Relaxed structures: β-Al1.25Ga0.75O3/β-Al0.75In0.5Ga0.75O3 on β-Al0.5Ga1.5O3(010)

Each layer is strained to the substrate's lattice, and an alloy is one ordered cell. In a superlattice, the layers' middles were held while the interfaces relaxed.

A superlattice of the two layers (Al28Ga21In7O84), relaxed in r2SCAN:
140
Lattice="5.761 0 0 -2.9107 11.788 0 0 0 21.2074" pbc="T T T"
In 2.985 3.976 0.01
O 0.136 9.788 0.038
Al 4.311 0.992 0.082
O 0.135 1.809 0.074
O 2.715 1.85 0.062
O 0.058 5.927 0.074
O 2.806 6.055 0.082
O 2.625 9.944 0.074
Ga -1.48 10.719 0.077
O -1.286 7.955 1.381
O 1.316 8.092 1.466
O 4.288 0.077 1.603
Al 1.279 1.766 1.611
O 1.472 3.683 1.579
O 4.318 3.851 1.586
Ga 0.046 4.847 1.568
Ga 2.879 7.123 1.55
Al 1.505 10.023 1.594
O -1.45 11.739 1.592
Al 4.296 0.988 3.146
O 2.702 1.825 3.13
In 2.936 3.975 3.126
O 2.877 6.121 3.115
In -0.09 7.833 3.096
O 2.652 9.946 3.132
O 0.194 9.956 3.135
Ga -1.477 10.782 3.145
O 0.141 1.755 3.151
O 0.124 5.746 3.174
O 4.308 0.116 4.704
Al 1.262 1.73 4.704
O 1.462 3.632 4.704
O 4.262 3.807 4.704
Ga 0.012 4.748 4.704
Ga 2.848 7.043 4.704
O -1.407 8.007 4.704
O 1.386 8.141 4.704
Al 1.551 10.08 4.704
O -1.455 11.729 4.704
Al 4.303 0.977 6.273
O 0.142 1.758 6.273
O 2.701 1.8 6.273
In 2.926 3.928 6.273
O 0.072 5.72 6.273
O 2.81 6.063 6.273
In -0.065 7.84 6.273
O 0.203 9.973 6.273
O 2.647 10.001 6.273
Ga -1.464 10.787 6.273
O 4.305 0.105 7.84
Al 1.273 1.753 7.827
O 1.484 3.64 7.85
Ga 0.014 4.724 7.822
Ga 2.844 7.069 7.823
Al 1.537 10.056 7.832
O -1.452 11.742 7.837
O 4.257 3.785 7.852
O -1.402 8.026 7.853
O 1.362 8.135 7.852
Al 4.308 0.998 9.381
O 0.141 1.807 9.388
O 2.712 1.845 9.416
O 0.05 5.68 9.384
O 2.829 6.102 9.382
O 0.187 9.929 9.41
O 2.649 9.95 9.393
Ga -1.473 10.773 9.381
In 2.959 3.985 9.456
In -0.1 7.786 9.457
O 4.287 0.089 10.918
Al 1.32 1.796 10.907
Al 1.499 10.016 10.914
O -1.428 11.764 10.917
Ga 0.004 4.776 10.992
Ga 2.852 7.009 10.993
O 1.526 3.723 11.057
O 4.19 3.898 11.136
O -1.336 7.902 11.139
O 1.321 8.049 11.059
Al 4.323 1.058 12.407
O 0.168 1.824 12.411
O 2.771 2.006 12.447
O 2.794 5.841 12.411
O 0.06 5.939 12.412
O 0.128 9.769 12.442
O 2.627 9.939 12.415
Ga -1.481 10.716 12.408
Al 2.929 3.938 12.491
Al -0.061 7.827 12.492
O 4.272 0.076 13.892
Al 1.357 1.838 13.884
O 1.565 3.792 13.902
O 4.12 3.967 13.925
Ga -0.018 4.828 13.887
Ga 2.872 6.954 13.887
O -1.263 7.826 13.926
O 1.284 7.979 13.904
Al 1.469 9.978 13.889
O -1.406 11.784 13.891
Al 4.323 1.069 15.361
O 0.158 1.871 15.361
O 2.77 2.034 15.361
Al 2.937 3.983 15.361
O 0.044 5.914 15.361
O 2.811 5.863 15.361
Al -0.07 7.785 15.361
O 0.125 9.74 15.361
O 2.638 9.891 15.361
Ga -1.483 10.71 15.361
O 1.505 0.008 16.823
O 4.271 0.066 16.823
Al 1.359 1.862 16.823
O 1.571 3.796 16.823
O 4.116 3.957 16.823
Ga -0.018 4.812 16.823
Ga 2.873 6.969 16.823
O -1.26 7.835 16.823
O 1.278 7.976 16.823
Al 1.465 9.951 16.823
Al 2.936 3.971 18.242
Al 4.316 1.057 18.3
O 0.162 1.822 18.291
O 2.769 2.02 18.288
O 2.817 5.886 18.317
O 0.077 5.955 18.268
Al -0.06 7.815 18.269
O 0.126 9.751 18.283
O 2.634 9.887 18.303
Ga -1.488 10.714 18.294
O 1.515 3.758 19.648
O 4.236 3.942 19.568
Ga 0.026 4.883 19.74
Ga 2.891 7.047 19.75
O -1.226 7.86 19.74
O 4.269 0.061 19.774
Al 1.316 1.806 19.778
O 1.282 8.015 19.767
Al 1.469 9.98 19.784
O -1.428 11.759 19.781
Al -0.046 7.854 21.198
